Relaxed structures: P4/mcc NbTe4(100) on P63/mmc Ho(10-10)

3 cells of NbTe4(100) on 7 of Ho(10-10), with [010] along [1-21-3]; the film is strained by +2.8% and +0.2% in the plane and −0.3% along its normal. The learned potential PET-MAD placed the film on the substrate, for up to three pairs of terminations. DFT then relaxed up to 6 Å on each side of the interface, with the rest of the substrate held and the rest of the film rigid, and the same atoms of each slab alone.

The interface (56 Ho, 12 Nb and 48 Te atoms), relaxed in r2SCAN+rVV10:
116
Lattice="3.5947 5.5438 0 -17.9735 11.0875 0 0 0 38.4" pbc="T T F"
Ho -5.404 4.157 7.424
Ho -1.81 4.157 7.424
Ho 1.785 4.157 7.424
Ho -12.594 9.7 7.424
Ho -8.999 9.7 7.424
Ho -5.404 9.7 7.424
Ho -12.594 15.244 7.424
Ho -0.013 1.381 8.548
Ho -10.797 6.925 8.548
Ho -7.202 6.925 8.548
Ho -3.607 6.925 8.548
Ho -0.013 6.925 8.548
Ho -14.391 12.468 8.548
Ho -10.797 12.468 8.548
Ho -3.6 4.156 10.523
Ho -0.006 4.156 10.523
Ho -14.385 9.7 10.523
Ho -10.79 9.7 10.523
Ho -7.195 9.7 10.523
Ho -3.6 9.7 10.523
Ho -14.385 15.244 10.523
Ho -1.802 1.384 11.616
Ho -8.991 6.927 11.616
Ho -5.396 6.927 11.616
Ho -1.802 6.927 11.616
Ho -16.18 12.471 11.616
Ho -12.586 12.471 11.616
Ho -8.991 12.471 11.616
Ho -5.366 9.677 13.287
Ho 1.801 4.211 13.366
Ho -8.981 9.721 13.379
Ho -5.31 4.17 13.56
Ho -12.567 9.696 13.612
Ho -12.568 15.242 13.676
Ho -1.682 4.276 13.855
Ho -10.899 6.895 14.736
Ho -7.11 6.957 14.82
Ho -14.323 12.51 14.829
Ho 0.095 1.426 14.861
Ho -3.675 7.074 14.972
Ho -10.705 12.407 14.962
Ho 0.008 7.129 15.432
Ho -5.491 10.046 16.148
Ho 2.006 4.311 16.419
Ho -8.961 9.256 16.353
Ho -5.846 4.278 16.775
Ho -12.671 9.808 16.892
Ho -12.657 15.316 17.111
Ho -2.541 4.736 17.297
Te -15.997 12.682 17.419
Te -11.775 12.565 17.959
Te 0.224 5.593 18.219
Ho -8.701 12.049 18.178
Ho -4.745 7.598 18.35
Ho -8.367 6.601 18.694
Ho -0.765 1.895 18.797
Te -6.789 9.821 18.833
Te -10.527 8.918 18.87
Ho -1.251 7.652 19.552
Te -14.459 15.805 19.588
Te -5.948 5.058 19.742
Te -14.231 10.022 19.919
Ho -14.523 13.009 20.087
Te -2.519 3.781 20.434
Ho -11.571 11.16 20.771
Te -8.879 12.147 21.141
Te -3.763 8.019 21.303
Te -8.124 7.685 21.431
Te 0.964 2.189 21.534
Te -0.545 6.217 22.147
Nb -16.135 10.37 22.077
Nb -4.852 3.55 22.36
Nb -7.493 5.128 22.41
Nb -1.729 1.754 22.463
Nb -13.836 8.861 22.495
Te -12.821 13.19 22.599
Nb -10.224 6.777 22.834
Te -11.055 9.562 23.072
Te -4.943 6.104 23.245
Te -6.438 9.706 23.189
Te 3.073 5.338 23.88
Te -2.594 3.391 24.346
Te -14.649 10.659 24.378
Te -2.996 8.884 24.559
Te -9.028 12.557 24.611
Te -8.273 6.839 24.769
Te 0.478 1.355 26.599
Te -5.513 5.051 26.599
Te -0.01 6.99 26.593
Te -11.504 8.747 26.599
Te -6.002 10.686 26.593
Te -11.993 14.382 26.593
Te -1.923 4.142 27.839
Te 2.396 4.199 27.834
Te -7.914 7.838 27.839
Te -3.596 7.894 27.834
Te -13.905 11.534 27.839
Te -9.587 11.59 27.834
Nb -1.559 1.397 28.68
Nb -4.556 3.245 28.683
Nb -7.55 5.093 28.68
Nb -10.547 6.941 28.683
Nb -13.541 8.789 28.68
Nb -16.538 10.637 28.683
Te 1.032 2.218 29.8
Te -4.959 5.914 29.8
Te -0.56 6.123 29.8
Te -10.95 9.61 29.8
Te -6.552 9.819 29.8
Te -12.543 13.514 29.8
Te -2.721 2.853 30.875
Te 3.197 5.482 30.874
Te -8.712 6.549 30.875
Te -2.794 9.178 30.874
Te -14.703 10.245 30.875
Te -8.785 12.874 30.874

The strained slab of P4/mcc NbTe4(100) alone (12 Nb and 48 Te atoms), relaxed in r2SCAN+rVV10:
60
Lattice="3.5947 5.5438 0 -17.9735 11.0875 0 0 0 24" pbc="T T F"
Te 0.404 1.185 6.655
Te 0.4 7.492 6.653
Te -11.512 8.558 6.655
Te -5.659 11.209 6.654
Te -5.435 5.076 7.065
Te -11.734 14.691 7.064
Te -1.712 4.226 7.746
Te 2.515 4.45 7.748
Te -7.836 7.984 7.741
Te -9.335 11.782 7.743
Te -3.318 8.246 7.944
Te -13.853 11.52 7.944
Nb -1.396 1.567 8.865
Nb -4.125 3.246 8.938
Nb -7.669 5.406 8.936
Nb -10.382 7.111 8.866
Nb -13.095 8.817 8.937
Nb -16.64 10.975 8.939
Te -4.775 6.109 9.636
Te -12.393 13.657 9.637
Te 1.208 2.561 9.768
Te -0.406 6.117 9.766
Te -10.623 9.876 9.764
Te -6.547 9.889 9.762
Te -2.775 9.108 10.927
Te -14.395 10.659 10.929
Te -8.431 7.065 11.048
Te -8.74 12.701 11.048
Te -2.3 3.292 11.05
Te 3.103 5.386 11.051
Te 0.642 1.522 13.093
Te -5.349 5.218 13.093
Te 0.154 7.157 13.088
Te -11.34 8.914 13.093
Te -5.837 10.853 13.088
Te -11.828 14.549 13.088
Te -1.758 4.309 14.334
Te 2.56 4.365 14.329
Te -7.749 8.005 14.334
Te -3.431 8.061 14.329
Te -13.741 11.701 14.334
Te -9.422 11.757 14.329
Nb -1.394 1.564 15.174
Nb -4.391 3.412 15.178
Nb -7.385 5.26 15.174
Nb -10.383 7.108 15.178
Nb -13.377 8.955 15.174
Nb -16.374 10.803 15.178
Te 1.197 2.385 16.295
Te -4.795 6.081 16.295
Te -0.396 6.29 16.294
Te -10.786 9.777 16.295
Te -6.387 9.985 16.294
Te -12.378 13.681 16.294
Te -2.557 3.02 17.37
Te 3.362 5.649 17.368
Te -8.548 6.716 17.37
Te -2.63 9.345 17.368
Te -14.539 10.412 17.37
Te -8.621 13.041 17.368
